Relaxed structures from a DFT study of one H2 molecule in amorphous HfO2

They can include metastable forms, forms that only their symmetry keeps from distorting, and reference structures, such as a clean host or a free molecule. Many lattices were held, and may come from another functional. Learned potentials proposed many of the starting structures, and made any amorphous part.

A cell of the film with one added H2 (2 H, 36 Hf and 72 O atoms), relaxed in r2SCAN+rVV10:
110
Lattice="10.9357 -0.0286 -0.0295 -0.025 11.1974 -0.152 -0.031 -0.1551 10.9693" pbc="T T T"
Hf 2.222 6.045 -0.052
O 3.478 9.006 0
O 4.36 6.288 0.134
Hf 10.401 8.071 0.109
O 10.315 0.847 0.307
O 7.758 0.693 0.459
Hf 8.134 5.592 0.512
O 2.246 0.134 1.123
O 9.276 4.023 1.074
O 1.259 7.329 1.148
Hf 5.122 8.149 1.066
O 2.842 4.478 1.164
O 4.266 2.414 1.264
Hf 4.87 4.413 1.29
O 5.581 10.278 1.341
Hf 5.984 1.166 1.392
O 6.666 6.798 1.403
Hf 2.02 9.236 1.502
Hf 2.283 2.236 1.564
O 9.541 6.859 1.56
Hf 9.13 10.877 1.591
O 0.551 3.377 1.777
O 10.722 9.302 1.931
O 6.483 3.094 1.961
O 3.469 7.968 2.292
O 8.191 9.336 2.627
O 7.689 0.678 2.884
O 8.107 5.233 2.867
Hf 10.216 4.412 2.954
O 5.129 5.156 3.131
O 5.657 8.412 3.12
O 5.205 0.719 3.31
Hf 6.451 10.236 3.34
O 10.119 0.288 3.45
Hf 9.707 7.998 3.362
O 1.949 1.587 3.459
Hf 6.683 6.657 3.52
O 2.314 9.82 3.492
Hf 7.164 3.622 3.729
O 9.09 3.016 3.865
O 10.68 6.236 3.917
Hf 3.727 8.352 4.334
Hf 0.889 11.013 4.266
O 0.762 4.064 4.457
O 2.783 6.467 4.64
O 8.146 7.459 4.568
O 10.732 9.164 4.684
O 4.138 3.105 4.808
Hf 8.807 1.148 4.873
Hf 5.017 1.33 5.143
O 6.881 2.211 5.112
O 6.607 5.035 5.092
O 5.297 7.098 5.109
O 7.237 10.919 5.104
Hf 4.308 5.183 5.204
O 4.887 10.079 5.198
O 0.229 1.558 5.342
Hf 1.997 2.644 5.266
Hf 1.03 5.824 5.511
O 3.063 0.819 5.668
O 2.754 8.732 6.048
O 9.481 10.947 6.208
O 2.608 4.481 6.261
O 1.109 10.706 6.459
O 9.139 2.322 6.626
O 0.083 7.263 6.591
Hf 6.784 6.37 6.699
Hf 10.574 9.262 6.753
Hf 6.44 10.146 6.796
Hf 3.178 10.448 6.823
O 7.129 8.331 7.025
O 4.914 5.574 7.073
O 5.355 0.896 7.207
O 8.517 5.413 7.219
Hf 10.782 1.197 7.3
O 1.588 2.305 7.395
O 0.413 4.919 7.395
H 1.583 8.454 7.94
O 4.789 9.639 7.914
Hf 8.424 3.47 8.123
O 6.428 3.83 8.11
O 9.493 8.288 8.193
Hf 2.095 4.072 8.304
Hf 10.125 6.274 8.272
O 7.481 10.393 8.515
H 1.286 8.724 8.583
O 10.622 10.837 8.569
Hf 5.563 2.097 8.783
O 6.539 6.603 8.752
O 2.756 10.861 8.862
O 10 2.085 9.033
O 4.007 3.388 8.993
O 3.012 5.787 8.982
O 7.537 1.852 9.11
Hf 5.054 5.3 9.141
Hf 7.64 8.37 9.197
O 9.321 4.497 9.622
Hf 8.793 0.342 9.763
O 0.452 6.77 9.779
Hf 4.494 10.108 9.849
O 1.088 4.351 10.055
O 8.726 6.885 10.128
O 5.941 8.7 10.24
Hf 1.168 0.004 10.284
O 5.238 0.776 10.322
O 1.517 1.98 10.615
O 6.27 4.472 10.738
O 0.863 9.332 10.656
O 8.919 9.495 10.673
Hf 10.631 3.067 10.772

A cell of the film with one added H2 (2 H, 36 Hf and 72 O atoms), relaxed in r2SCAN+rVV10:
110
Lattice="10.9357 -0.0286 -0.0295 -0.025 11.1974 -0.152 -0.031 -0.1551 10.9693" pbc="T T T"
Hf 2.095 5.981 -0.029
O 3.51 8.99 0.01
Hf 10.456 8.16 0.073
O 4.279 6.206 0.186
O 10.295 0.792 0.255
O 7.712 0.646 0.429
Hf 8.412 5.717 0.632
H 8.553 2.765 0.994
Hf 5.122 8.071 1.046
O 2.24 0.121 1.111
O 10.266 4.948 1.074
O 2.68 4.395 1.215
O 1.238 7.359 1.154
Hf 4.744 4.34 1.284
O 6.611 6.574 1.311
Hf 5.946 1.158 1.418
O 5.558 10.272 1.376
O 4.208 2.365 1.459
H 9.102 2.586 1.482
Hf 2.051 9.248 1.511
Hf 2.229 2.13 1.619
O 9.335 7.272 1.552
Hf 9.122 10.901 1.592
O 6.526 3.132 1.834
O 0.335 2.931 1.911
O 10.786 9.415 1.924
O 3.498 7.974 2.303
O 8.224 9.435 2.722
O 8.241 5.175 2.763
O 7.656 0.721 2.866
Hf 10.352 4.371 3.033
O 5.754 8.353 3.052
O 5.241 5.046 3.166
Hf 6.43 10.24 3.348
O 10.093 0.354 3.441
O 5.213 0.733 3.367
Hf 9.729 8.082 3.38
O 2.007 1.521 3.527
Hf 6.744 6.625 3.512
O 2.322 9.819 3.505
Hf 7.14 3.634 3.664
O 9.072 3.024 3.841
O 10.722 6.283 3.894
Hf 0.88 11.059 4.226
Hf 3.764 8.359 4.341
O 0.919 4.107 4.401
O 8.202 7.452 4.537
O 2.848 6.466 4.58
O 10.725 9.254 4.683
Hf 8.775 1.202 4.87
O 4.18 3.096 4.87
O 6.895 2.277 5.086
O 6.758 5.056 5.1
O 5.346 7.061 5.061
O 7.169 10.995 5.135
Hf 5.089 1.318 5.229
Hf 4.341 5.174 5.188
O 4.922 10.011 5.17
O 0.238 1.598 5.329
Hf 2.068 2.631 5.302
Hf 1.102 5.904 5.462
O 3.126 0.836 5.736
O 2.774 8.716 6.046
O 2.607 4.535 6.225
O 9.436 11.012 6.194
O 1.119 10.742 6.453
O 9.125 2.387 6.634
O 0.243 7.417 6.59
Hf 10.545 9.38 6.72
Hf 6.8 6.258 6.798
Hf 6.433 10.111 6.824
Hf 3.184 10.432 6.838
O 4.888 5.617 7.062
O 7.076 8.229 7.082
O 5.379 0.83 7.279
Hf 10.74 1.261 7.286
O 0.392 5.002 7.272
O 1.536 2.328 7.363
O 8.6 5.442 7.447
O 4.785 9.585 7.922
O 6.45 3.852 8.007
O 9.482 8.367 8.129
Hf 8.398 3.456 8.222
Hf 2.017 4.091 8.229
Hf 10.259 6.458 8.161
O 3.891 3.344 8.488
O 7.483 10.304 8.527
O 10.612 10.862 8.528
Hf 5.51 2.186 8.879
O 6.504 6.49 8.892
O 2.752 10.819 8.858
O 7.496 1.757 9.004
O 10.011 2.141 9.049
O 2.944 5.744 9.038
Hf 4.931 5.226 9.11
Hf 7.639 8.291 9.216
Hf 8.76 0.32 9.74
O 0.521 6.823 9.735
Hf 4.508 10.092 9.852
O 0.95 4.327 9.96
O 8.883 6.832 10.038
O 8.792 4.113 10.136
Hf 1.154 0.021 10.24
O 5.971 8.685 10.272
O 5.153 0.784 10.367
O 5.526 3.778 10.441
O 1.499 1.992 10.633
O 0.922 9.355 10.618
O 8.919 9.47 10.659
Hf 10.621 3.052 10.889

A cell of the film with one added H2 (2 H, 36 Hf and 72 O atoms), relaxed in r2SCAN+rVV10:
110
Lattice="10.9357 -0.0286 -0.0295 -0.025 11.1974 -0.152 -0.031 -0.1551 10.9693" pbc="T T T"
Hf 2.18 6.062 -0.055
O 3.43 8.999 0.02
Hf 10.376 8.08 0.113
O 4.301 6.306 0.175
O 10.278 0.825 0.287
O 7.728 0.729 0.403
Hf 8.103 5.649 0.575
O 2.201 0.139 1.118
O 9.222 4.034 1.067
Hf 5.078 8.169 1.097
O 4.221 2.431 1.189
O 2.769 4.493 1.187
O 1.222 7.331 1.158
O 5.572 10.289 1.348
Hf 5.933 1.181 1.363
Hf 4.782 4.458 1.35
Hf 2.24 2.242 1.534
O 6.672 6.9 1.451
Hf 1.979 9.242 1.512
O 9.538 6.868 1.586
Hf 9.093 10.898 1.578
O 0.5 3.379 1.757
O 10.686 9.316 1.936
O 6.357 3.117 2.056
O 3.425 7.983 2.315
O 8.16 9.36 2.641
O 7.651 0.709 2.853
Hf 10.197 4.438 2.946
O 8.058 5.255 2.862
O 5.02 5.262 3.147
O 5.607 8.439 3.158
O 5.164 0.745 3.289
Hf 6.415 10.262 3.333
O 10.082 0.301 3.446
O 1.904 1.616 3.43
Hf 9.663 8.021 3.373
Hf 6.637 6.684 3.542
O 2.28 9.832 3.497
O 9.08 3.03 3.85
Hf 7.163 3.626 3.756
O 10.628 6.258 3.958
Hf 0.869 11.031 4.259
O 0.743 4.09 4.438
Hf 3.692 8.37 4.353
O 8.109 7.47 4.588
O 2.744 6.489 4.67
O 10.674 9.192 4.692
O 4.099 3.12 4.798
Hf 8.785 1.163 4.875
Hf 4.966 1.336 5.127
O 6.847 2.222 5.144
O 6.567 5.044 5.076
O 7.2 10.943 5.099
Hf 1.963 2.663 5.244
Hf 4.268 5.198 5.217
O 5.259 7.113 5.153
O 4.854 10.104 5.181
O 0.211 1.562 5.333
Hf 0.999 5.849 5.534
O 2.994 0.814 5.605
O 2.719 8.756 6.061
O 9.416 10.99 6.229
O 2.575 4.491 6.267
O 1.058 10.705 6.462
O 9.19 2.395 6.566
Hf 6.763 6.381 6.689
O 0.135 7.319 6.657
Hf 10.499 9.285 6.746
Hf 6.404 10.151 6.791
Hf 3.142 10.473 6.811
O 7.093 8.338 7.004
O 4.933 5.498 7.085
O 5.21 0.87 7.197
O 8.487 5.404 7.202
Hf 10.764 1.212 7.292
O 1.574 2.304 7.386
O 0.389 4.928 7.397
O 4.747 9.6 7.873
Hf 8.418 3.452 8.092
O 9.431 8.275 8.179
O 6.435 3.817 8.314
Hf 2.083 4.066 8.309
Hf 10.105 6.276 8.281
O 7.407 10.315 8.545
O 10.587 10.811 8.549
O 7.54 1.641 8.736
O 6.506 6.602 8.737
Hf 5.537 2.032 8.792
O 2.689 10.8 8.84
O 9.953 2.071 9.031
O 3.994 3.367 8.991
O 3.005 5.774 8.989
Hf 5.039 5.291 9.165
Hf 7.59 8.341 9.204
O 9.31 4.477 9.592
Hf 8.765 0.284 9.71
O 0.435 6.789 9.773
Hf 4.435 10.039 9.801
O 1.059 4.356 10.049
O 8.71 6.875 10.142
O 5.883 8.659 10.247
Hf 1.127 -0.014 10.279
O 5.166 0.687 10.288
O 1.468 1.976 10.588
H 6.827 2.262 10.626
H 6.539 2.966 10.737
O 0.831 9.325 10.66
O 8.88 9.485 10.678
Hf 10.586 3.076 10.758
O 6.236 4.64 10.863

A cell of the film with one added H2 (2 H, 36 Hf and 72 O atoms), relaxed in r2SCAN+rVV10:
110
Lattice="10.9357 -0.0286 -0.0295 -0.025 11.1974 -0.152 -0.031 -0.1551 10.9693" pbc="T T T"
Hf 2.241 6.029 -0.031
O 3.483 9.011 0.006
Hf 10.42 8.059 0.109
O 4.369 6.277 0.161
O 10.321 0.837 0.312
O 7.749 0.674 0.444
Hf 8.144 5.586 0.504
O 9.313 4.035 1.062
Hf 5.119 8.135 1.057
O 2.223 0.106 1.163
O 2.829 4.487 1.229
O 1.261 7.309 1.163
Hf 4.857 4.4 1.304
O 5.55 10.291 1.308
Hf 5.992 1.153 1.432
O 6.688 6.807 1.392
Hf 2.024 9.215 1.519
Hf 2.249 2.172 1.645
O 4.238 2.367 1.569
O 9.549 6.854 1.558
Hf 9.121 10.862 1.578
O 0.545 3.332 1.807
O 6.516 3.104 1.91
O 10.725 9.293 1.944
O 3.476 7.962 2.297
O 8.185 9.321 2.619
O 7.672 0.668 2.861
O 8.119 5.234 2.854
Hf 10.223 4.411 2.958
O 5.162 5.15 3.128
O 5.658 8.415 3.102
O 10.094 0.28 3.448
O 5.217 0.676 3.353
Hf 9.692 7.99 3.352
Hf 6.457 10.226 3.36
O 1.932 1.515 3.52
Hf 6.689 6.659 3.502
O 2.3 9.793 3.525
Hf 7.162 3.627 3.702
O 9.089 3.016 3.85
O 10.674 6.243 3.93
Hf 3.735 8.351 4.344
Hf 0.854 10.987 4.267
O 0.767 4.062 4.458
O 2.8 6.471 4.614
O 8.14 7.444 4.585
O 10.686 9.156 4.689
O 4.13 3.108 4.799
Hf 8.807 1.163 4.875
O 6.894 2.209 5.083
O 6.629 5.03 5.081
O 5.314 7.099 5.081
O 7.274 10.894 5.089
Hf 5.016 1.345 5.164
Hf 4.324 5.187 5.196
O 4.905 10.066 5.224
O 0.226 1.533 5.347
Hf 1.993 2.638 5.287
Hf 1.044 5.855 5.498
O 3.1 0.838 5.762
O 2.788 8.692 6.085
O 2.602 4.516 6.22
O 9.463 10.966 6.218
O 1.106 10.667 6.467
O 9.162 2.336 6.62
O 0.187 7.322 6.645
Hf 6.831 6.389 6.663
Hf 10.528 9.277 6.746
Hf 6.467 10.163 6.798
Hf 3.184 10.407 6.849
O 4.955 5.619 7.044
O 7.157 8.345 7.023
O 5.488 0.913 7.187
O 8.557 5.44 7.212
Hf 10.785 1.19 7.306
O 1.549 2.332 7.382
O 0.413 4.942 7.358
O 4.825 9.697 7.95
Hf 8.48 3.495 8.12
O 6.504 3.873 8.127
Hf 2.104 4.11 8.239
O 9.499 8.288 8.199
Hf 10.162 6.298 8.275
O 4.043 3.391 8.47
O 7.502 10.391 8.53
O 10.628 10.819 8.57
Hf 5.605 2.123 8.74
O 6.553 6.619 8.732
O 2.751 10.817 8.884
O 10.036 2.081 9.044
O 3.062 5.753 9.017
O 7.576 1.863 9.083
Hf 5.102 5.303 9.093
Hf 7.648 8.373 9.205
O 9.38 4.507 9.617
Hf 8.802 0.352 9.765
O 0.49 6.762 9.781
Hf 4.516 10.137 9.898
O 1.145 4.32 10.048
O 8.743 6.879 10.124
O 5.944 8.698 10.239
Hf 1.166 -0.025 10.294
O 5.199 0.863 10.343
H 4.008 3.3 10.349
O 1.56 1.949 10.656
O 6.272 4.485 10.723
O 0.878 9.312 10.669
O 8.932 9.482 10.684
H 4.14 2.734 10.837
Hf 10.677 3.061 10.775

A cell of the film with one added H2 (2 H, 36 Hf and 72 O atoms), relaxed in r2SCAN+rVV10:
110
Lattice="10.7295 0.3546 -0.2047 0.3523 11.1842 -0.2628 -0.1963 -0.2633 11.0769" pbc="T T T"
O 8.026 9.145 -0.312
O 10.342 8.012 -0.071
O 10.241 11.032 0.005
H 3.041 9.602 0.166
O 1.217 2.213 0.432
O 3.91 4.51 0.385
O 5.683 9.98 0.502
Hf 0.785 6.08 0.692
O 9.138 3.613 0.884
H 3.296 9.727 0.872
O 5.091 6.672 1.008
Hf 6.524 8.169 0.955
O 7.504 5.559 1.09
Hf 1.272 0.041 1.233
Hf 5.097 0.77 1.24
Hf 8.944 1.569 1.189
O 2.546 7.16 1.191
Hf 9.743 9.444 1.313
Hf 2.837 2.967 1.491
Hf 5.675 4.63 1.505
O 6.984 1.568 1.641
O 3.048 0.817 1.759
O 1.663 4.595 1.755
O 1.034 9.557 1.917
O 4.836 2.761 2.028
O 8.17 8.285 2.112
O 10.28 6.022 2.154
O 9.054 11.066 2.365
O 0.081 1.09 2.489
Hf 8.79 4.628 2.669
O 5.616 8.476 2.693
Hf 3.991 7.224 2.772
O 6.859 3.973 3.108
O 5.43 0.222 3.24
O 8.757 2.503 3.208
O 10.299 8.733 3.206
O 3.318 9.276 3.188
O 4.831 5.408 3.278
O 2.439 3.199 3.586
Hf 6.679 1.879 3.67
Hf 1.089 4.889 3.712
O 2.121 6.724 3.831
Hf 1.49 8.839 3.844
Hf 9.831 0.919 3.978
O 7.876 6.125 4.141
Hf 8.579 8.108 4.093
O 10.091 4.612 4.294
Hf 5.043 9.759 4.275
O 1.06 10.65 4.615
O 4.42 7.628 4.797
O 5.388 2.949 4.875
Hf 6.191 4.928 4.937
O 6.974 9.127 4.877
O 7.973 0.969 5.115
O 10.038 7.131 5.25
Hf 3.438 3.336 5.294
O 10.548 1.965 5.601
O 2.002 4.777 5.587
O 7.901 3.775 5.725
O 9.35 9.514 5.662
O 5.503 0.113 5.77
Hf 3.031 6.595 5.916
O 1.759 8.299 5.88
Hf 9.026 5.551 6.01
O 3.551 10.264 5.966
O 4.482 5.038 6.071
Hf 7.725 10.659 6.108
O 2.912 1.713 6.239
Hf 1.299 0.435 6.595
O 7.022 6.035 6.588
Hf 10.698 8.406 6.767
Hf 9.109 2.583 6.907
O 10.21 4.285 7.112
Hf 4.373 0.424 7.4
O 4.138 7.563 7.387
O 1.508 6.548 7.534
O 0.903 9.971 7.491
O 8.498 0.766 7.706
O 9.713 6.751 7.74
Hf 2.886 9.159 7.888
O 6.694 11.044 7.877
O 5.071 2.248 8.197
Hf 5.886 6.754 8.15
O 7.167 8.385 8.213
O 2.499 0.357 8.293
O 0.066 1.375 8.381
Hf 0.745 5.001 8.536
O 9.752 9.258 8.521
O 4.581 10 8.484
O 8.042 3.323 8.58
O 2.194 3.458 8.789
Hf 10.286 11.166 8.962
Hf 6.894 1.641 9.139
O 4.519 5.459 9.117
Hf 8.828 7.633 9.403
O 7.447 6.108 9.513
Hf 4.228 3.521 9.594
O 2.611 8.27 9.601
Hf 6.215 9.708 9.568
Hf 1.686 1.624 9.661
O 10.064 5.235 10.014
O 5.358 7.787 9.986
O 1.417 10.883 10.013
O 1.77 5.682 10.113
O 8.575 1.334 10.209
Hf 8.135 4.388 10.36
O 5.902 0.497 10.481
O 6.19 3.385 10.483
Hf 3.475 6.73 10.495
O 3.515 1.838 10.62

A cell of the film with one added H2 (2 H, 36 Hf and 72 O atoms), relaxed in r2SCAN+rVV10:
110
Lattice="10.7295 0.3546 -0.2047 0.3523 11.1842 -0.2628 -0.1963 -0.2633 11.0769" pbc="T T T"
O 8.023 9.148 -0.312
O 10.328 7.99 -0.079
O 10.229 11.031 -0.006
O 1.222 2.196 0.443
O 3.91 4.484 0.412
O 5.639 9.955 0.476
Hf 0.795 6.074 0.692
O 9.163 3.627 0.887
O 5.093 6.664 1.011
Hf 6.517 8.166 0.952
Hf 1.606 11.195 0.952
O 7.506 5.553 1.089
Hf 5.122 0.745 1.222
Hf 8.956 1.58 1.183
O 2.553 7.147 1.206
Hf 9.736 9.439 1.292
Hf 2.843 2.949 1.494
Hf 5.68 4.618 1.511
O 7 1.607 1.611
O 3.066 0.734 1.686
O 1.651 4.568 1.748
O 1.067 9.498 1.849
O 4.833 2.729 2.053
O 8.169 8.281 2.102
O 10.293 6.036 2.163
O 9.054 11.072 2.34
O 0.101 1.057 2.488
Hf 8.799 4.637 2.668
O 5.62 8.475 2.696
Hf 3.995 7.22 2.776
O 6.869 3.975 3.109
O 5.514 0.194 3.193
O 8.777 2.504 3.201
O 10.283 8.775 3.201
O 3.311 9.252 3.171
O 4.843 5.408 3.287
Hf 6.682 1.886 3.645
O 2.452 3.204 3.601
H 3.195 0.535 3.705
Hf 1.098 4.886 3.713
O 2.125 6.716 3.827
Hf 1.484 8.826 3.828
Hf 9.823 0.903 3.978
O 7.874 6.13 4.138
Hf 8.565 8.121 4.087
O 10.099 4.619 4.296
Hf 5.022 9.771 4.257
H 3.155 0.564 4.454
O 1.06 10.639 4.602
O 4.412 7.65 4.812
O 5.385 2.947 4.876
Hf 6.196 4.925 4.94
O 6.958 9.139 4.869
O 7.956 0.966 5.093
O 10.024 7.147 5.241
Hf 3.44 3.349 5.322
O 10.544 1.946 5.599
O 2 4.797 5.605
O 7.912 3.778 5.721
O 9.333 9.532 5.657
O 5.463 0.117 5.762
Hf 3.025 6.621 5.929
O 1.73 8.294 5.852
Hf 9.028 5.558 6.006
O 3.508 10.277 6.003
O 4.486 5.053 6.08
Hf 7.703 10.672 6.09
O 2.893 1.762 6.322
Hf 1.3 0.415 6.603
O 7.025 6.034 6.587
Hf 10.686 8.419 6.756
Hf 9.122 2.594 6.907
O 10.221 4.296 7.109
Hf 4.358 0.429 7.413
O 4.115 7.574 7.424
O 0.895 9.968 7.496
O 1.514 6.605 7.569
O 8.486 0.78 7.696
O 9.717 6.756 7.734
O 6.687 11.048 7.865
Hf 2.871 9.166 7.959
O 5.071 2.253 8.21
Hf 5.877 6.739 8.152
O 7.163 8.375 8.204
O 2.489 0.342 8.322
O 0.064 1.379 8.377
Hf 0.75 5.019 8.54
O 9.736 9.266 8.515
O 4.585 10.002 8.487
O 8.039 3.331 8.573
O 2.188 3.473 8.811
Hf 10.273 11.175 8.953
Hf 6.897 1.645 9.13
O 4.515 5.463 9.135
Hf 8.82 7.636 9.391
O 7.46 6.098 9.504
Hf 4.226 3.526 9.605
Hf 6.219 9.698 9.556
Hf 1.679 1.631 9.665
O 2.648 8.367 9.722
O 10.089 5.214 10.007
O 5.382 7.768 9.98
O 1.396 10.886 10.004
O 1.781 5.716 10.11
O 8.584 1.358 10.203
Hf 8.143 4.382 10.358
O 5.93 0.479 10.477
O 6.194 3.386 10.488
Hf 3.476 6.771 10.51
O 3.514 1.838 10.616

A cell of the film with one added H2 (2 H, 36 Hf and 72 O atoms), relaxed in r2SCAN+rVV10:
110
Lattice="10.7295 0.3546 -0.2047 0.3523 11.1842 -0.2628 -0.1963 -0.2633 11.0769" pbc="T T T"
O 7.992 9.267 -0.357
O 10.285 8.016 -0.173
O 10.255 11.086 -0.029
O 3.893 4.576 0.417
O 1.168 2.211 0.51
O 5.611 9.957 0.528
Hf 0.763 6.116 0.689
O 9.122 3.626 0.904
Hf 6.546 8.184 0.931
O 5.126 6.69 1.011
O 7.518 5.58 1.086
Hf 1.25 0.086 1.186
Hf 8.931 1.587 1.227
O 2.563 7.154 1.243
Hf 9.768 9.465 1.23
Hf 5.078 0.735 1.32
Hf 2.829 2.993 1.473
Hf 5.693 4.618 1.484
O 3.045 0.789 1.721
O 6.974 1.571 1.677
O 1.612 4.596 1.719
O 1.109 9.5 1.735
O 4.819 2.763 2.034
O 8.226 8.268 2.018
O 10.273 6.068 2.168
O 9.034 11.026 2.335
O 0.045 1.026 2.513
Hf 8.8 4.641 2.687
O 5.723 8.445 2.725
Hf 4.049 7.226 2.773
O 6.876 3.99 3.104
O 10.329 8.757 3.113
O 3.403 9.274 3.164
O 5.446 0.211 3.289
O 8.768 2.48 3.258
O 4.855 5.415 3.281
O 2.451 3.282 3.593
Hf 6.67 1.913 3.69
Hf 1.103 4.937 3.695
Hf 1.529 8.829 3.685
O 2.181 6.735 3.791
Hf 9.758 0.831 4.021
Hf 8.59 8.145 4.011
O 7.881 6.154 4.117
O 10.118 4.636 4.306
Hf 5.096 9.72 4.29
O 1.152 10.67 4.393
O 4.466 7.642 4.818
O 5.386 3.012 4.882
Hf 6.185 4.976 4.936
O 7.024 9.097 4.91
O 7.872 0.932 5.091
O 9.99 7.203 5.225
Hf 3.444 3.372 5.301
O 9.417 9.675 5.514
O 2.003 4.891 5.589
O 5.841 11.206 5.565
O 10.452 1.73 5.748
O 7.905 3.819 5.736
O 1.677 8.317 5.721
O 3.142 1.529 5.885
Hf 3.016 6.679 5.904
Hf 9.008 5.604 5.999
O 4.483 5.1 6.091
O 3.513 10.191 6.088
Hf 7.714 10.655 6.153
Hf 1.464 0.326 6.395
H 1.137 2.937 6.405
O 7.024 6.086 6.588
Hf 10.686 8.524 6.674
Hf 9.092 2.643 6.995
H 1.616 2.846 6.969
O 10.178 4.375 7.137
Hf 4.332 0.47 7.412
O 4.116 7.626 7.431
O 0.978 10.05 7.449
O 1.533 6.783 7.597
O 8.4 0.83 7.725
O 9.726 6.852 7.722
O 6.617 11.07 7.931
Hf 2.833 9.103 8.036
O 2.424 0.803 8.138
Hf 5.859 6.76 8.15
O 5.016 2.308 8.196
O 7.072 8.465 8.173
O 9.672 9.401 8.384
O 10.521 1.968 8.48
Hf 0.714 5.153 8.547
O 7.953 3.371 8.618
O 4.373 10.184 8.625
O 2.149 3.614 8.812
O 4.504 5.506 9.134
Hf 9.871 0.107 9.239
Hf 6.811 1.686 9.184
Hf 8.758 7.791 9.309
O 7.482 6.181 9.499
Hf 4.17 3.569 9.605
Hf 6.098 9.766 9.578
Hf 1.554 1.763 9.663
O 2.643 8.379 9.817
O 1.421 10.962 9.937
O 10.112 5.185 10.022
O 5.358 7.807 9.975
O 1.75 5.8 10.118
O 8.447 1.325 10.266
Hf 8.148 4.443 10.372
O 5.783 0.541 10.524
O 6.146 3.433 10.526
O 3.401 1.96 10.617
Hf 3.484 6.767 10.556

A cell of the film with one added H2 (2 H, 36 Hf and 72 O atoms), relaxed in r2SCAN+rVV10:
110
Lattice="10.7295 0.3546 -0.2047 0.3523 11.1842 -0.2628 -0.1963 -0.2633 11.0769" pbc="T T T"
O 8.017 9.156 -0.31
O 10.333 8.008 -0.1
O 10.23 11.037 0.01
O 1.189 2.17 0.448
O 3.911 4.499 0.388
O 5.631 9.902 0.519
Hf 0.792 6.092 0.682
O 9.138 3.621 0.9
O 5.102 6.647 1.014
Hf 6.547 8.122 0.961
O 7.513 5.568 1.074
Hf 1.261 0.019 1.211
Hf 8.963 1.577 1.211
O 2.57 7.141 1.2
Hf 5.113 0.685 1.302
Hf 9.757 9.438 1.3
Hf 2.855 2.928 1.444
Hf 5.69 4.591 1.478
O 3.068 0.728 1.689
O 7.009 1.544 1.652
O 1.667 4.555 1.688
O 1.09 9.489 1.832
O 4.841 2.714 2.014
O 10.318 6.021 2.145
O 8.211 8.252 2.083
O 9.058 11.048 2.385
O 0.095 1.036 2.507
Hf 8.811 4.645 2.68
O 5.681 8.425 2.73
Hf 4.018 7.206 2.768
O 6.882 3.963 3.082
O 8.796 2.501 3.227
O 10.308 8.762 3.202
O 3.361 9.258 3.178
O 5.477 0.184 3.268
O 4.834 5.379 3.285
O 2.47 3.156 3.541
Hf 1.159 4.865 3.635
Hf 6.727 1.883 3.667
O 2.14 6.718 3.79
Hf 1.512 8.83 3.803
Hf 9.831 0.886 4.009
O 7.891 6.126 4.113
Hf 8.556 8.141 4.079
O 10.158 4.641 4.294
Hf 5.052 9.734 4.298
O 1.109 10.659 4.571
O 4.444 7.627 4.811
O 5.451 2.945 4.873
Hf 6.226 4.941 4.927
O 6.97 9.111 4.935
O 7.963 0.998 5.152
Hf 3.512 3.309 5.238
O 9.923 7.221 5.279
O 2.16 4.792 5.478
O 10.532 1.945 5.633
O 9.378 9.632 5.617
O 7.926 3.791 5.69
O 5.486 0.103 5.787
O 1.726 8.277 5.809
Hf 3.077 6.624 5.92
Hf 9.05 5.535 6.034
O 3.534 10.248 5.995
O 4.553 5.045 6.101
Hf 7.706 10.668 6.134
O 2.922 1.716 6.198
H 0.472 4.841 6.271
H 0.43 5.575 6.42
Hf 1.318 0.418 6.578
O 7.072 6.049 6.579
Hf 10.685 8.473 6.744
Hf 9.049 2.547 6.928
O 10.033 4.22 7.343
Hf 4.351 0.411 7.417
O 4.155 7.585 7.414
O 0.923 9.964 7.488
O 1.574 6.68 7.597
O 8.442 0.75 7.754
O 9.763 6.779 7.761
O 6.652 11.021 7.906
Hf 2.861 9.121 7.973
Hf 5.892 6.716 8.141
O 5.049 2.233 8.22
O 7.148 8.379 8.21
O 2.478 0.415 8.288
O 0.009 1.347 8.394
O 9.713 9.291 8.49
O 4.53 10.015 8.529
O 7.918 3.292 8.587
Hf 0.714 5.049 8.56
O 2.14 3.486 8.768
Hf 10.257 11.183 8.976
O 4.514 5.456 9.114
Hf 6.848 1.613 9.187
Hf 8.805 7.663 9.384
O 7.481 6.091 9.487
Hf 1.625 1.646 9.647
Hf 4.192 3.524 9.581
Hf 6.176 9.678 9.582
O 2.666 8.351 9.744
O 10.091 5.2 10.04
O 5.389 7.739 9.981
O 1.402 10.876 9.994
O 1.775 5.714 10.101
O 8.561 1.357 10.235
Hf 8.134 4.367 10.35
O 5.871 0.454 10.53
O 6.159 3.38 10.531
Hf 3.492 6.746 10.513
O 3.452 1.871 10.582
